Relaxed point defects in Zr5Si4 (P41212)

Each is one defect in a periodic cell, named by the atoms that it adds and removes. Nearby atoms may have rearranged, and its site needn't be the most stable one. Unless it was free, the lattice is the bulk crystal's, which may come from another functional.

Sn in place of one Zr atom (Si32SnZr39), relaxed in r2SCAN:
72
Lattice="7.1405 7.1405 0 -7.1405 7.1405 0 0 0 13.0627" pbc="T T T"
Sn -5.864 8.413 0
Zr 1.251 8.389 0.001
Zr -3.547 6.031 0.447
Zr 3.572 6.062 0.458
Si 1.468 4.056 0.826
Si 1.421 11.086 0.792
Si -1.468 8.187 0.958
Si 5.516 8.133 1.07
Zr -0.006 6.112 1.612
Zr -3.606 9.683 1.637
Zr 0.031 13.283 1.559
Zr 3.535 9.71 1.658
Si -2.113 4.64 2.336
Si -2.087 11.761 2.302
Si -4.951 7.5 2.515
Si 2.123 7.527 2.468
Zr -0.019 2.531 2.811
Zr -0.015 9.664 2.792
Zr -4.835 4.848 3.249
Zr 2.323 4.825 3.268
Zr 4.631 7.146 3.728
Zr -2.488 7.151 3.73
Si -0.376 12.166 4.049
Si -0.37 5.008 4.078
Si -4.621 9.256 4.211
Si 2.513 9.253 4.208
Zr -2.536 3.583 4.872
Zr -6.103 7.15 4.918
Zr 1.039 7.135 4.928
Zr -2.526 10.728 4.86
Si -1.054 1.475 5.592
Si -1.051 8.61 5.59
Si -3.943 5.717 5.726
Si 3.207 5.715 5.731
Zr 1.062 3.572 6.052
Zr 1.058 10.717 6.053
Zr -1.252 5.887 6.533
Zr -1.244 13.035 6.533
Zr -3.567 8.201 7.013
Zr 3.579 8.197 7.012
Si -1.422 3.196 7.339
Si -1.424 10.346 7.334
Si -5.664 6.085 7.474
Si 1.471 6.088 7.475
Zr 0.011 1.036 8.147
Zr -0.004 8.178 8.137
Zr -3.556 4.603 8.193
Zr 3.589 4.613 8.205
Si 2.117 2.518 8.854
Si 2.114 9.652 8.857
Si -2.131 6.769 8.987
Si 5.027 6.763 9.017
Zr 0.012 4.651 9.336
Zr 0.007 11.77 9.337
Zr -2.291 2.304 9.816
Zr -2.314 9.462 9.797
Zr -4.608 7.12 10.253
Zr 2.525 7.123 10.273
Si 0.361 2.188 10.55
Si 0.388 9.262 10.597
Si -2.499 5.026 10.73
Si 4.622 5.052 10.764
Zr 2.544 3.534 11.428
Zr 2.571 10.674 11.408
Zr -1.027 7.133 11.453
Zr 6.144 7.17 11.506
Si 0.994 12.655 11.996
Si 1.048 5.671 12.107
Si -3.083 8.607 12.239
Si 3.947 8.56 12.274
Zr -1.108 3.591 12.619
Zr -1.077 10.711 12.608

Sn in place of one Si atom (Si31SnZr40), relaxed in r2SCAN:
72
Lattice="7.1405 7.1405 0 -7.1405 7.1405 0 0 0 13.0627" pbc="T T T"
Zr -5.887 8.379 0.008
Zr 1.249 8.449 0.016
Zr -3.562 6.072 0.478
Zr 3.641 6.095 0.507
Si 1.435 11.097 0.811
Si 1.415 3.871 0.871
Si -1.459 8.191 0.951
Si 5.671 8.18 0.956
Zr 0.011 13.242 1.619
Zr 0.005 6.107 1.661
Zr -3.57 9.663 1.676
Zr 3.563 9.677 1.663
Si -2.103 4.618 2.329
Si -2.091 11.75 2.334
Si -4.995 7.506 2.467
Si 2.147 7.511 2.452
Zr -0.018 2.485 2.825
Zr -0.003 9.651 2.802
Zr -4.823 4.825 3.272
Zr 2.322 4.826 3.273
Zr -2.506 7.147 3.743
Zr 4.639 7.149 3.735
Si -0.367 4.989 4.09
Si -0.366 12.139 4.08
Si -4.615 9.24 4.223
Si 2.52 9.241 4.214
Zr -2.537 3.576 4.877
Zr -6.1 7.132 4.925
Zr 1.04 7.132 4.917
Zr -2.53 10.719 4.883
Si -1.044 1.469 5.582
Si -1.045 8.611 5.588
Si -3.939 5.713 5.724
Si 3.206 5.717 5.724
Zr 1.072 3.563 6.069
Zr 1.067 10.707 6.062
Zr -1.251 5.889 6.529
Zr -1.248 13.028 6.529
Zr -3.577 8.21 6.989
Zr 3.572 8.209 7
Si -1.435 3.193 7.327
Si -1.423 10.345 7.338
Si -5.668 6.095 7.475
Si 1.475 6.099 7.474
Zr 0.001 1.045 8.138
Zr -0.006 8.188 8.141
Zr -3.554 4.616 8.182
Zr 3.588 4.61 8.182
Si 2.099 9.69 8.834
Si 2.113 2.518 8.857
Si -2.146 6.777 8.973
Si 5.027 6.769 8.977
Zr -0.011 4.608 9.273
Zr 0.009 11.787 9.327
Zr -2.309 2.322 9.792
Zr -2.314 9.462 9.792
Zr 2.571 7.223 10.185
Zr -4.63 7.136 10.263
Si 0.377 2.142 10.608
Si 0.379 9.304 10.603
Si -2.507 5.04 10.736
Si 4.62 5.044 10.741
Zr 2.588 3.486 11.423
Zr -1.109 7.225 11.42
Zr 2.542 10.715 11.405
Zr 6.1 7.155 11.453
Sn 1.04 5.679 12.027
Si 1.052 12.82 12.121
Si -3.209 8.552 12.281
Si 3.941 8.578 12.261
Zr -1.105 3.527 12.621
Zr -1.065 10.726 12.602
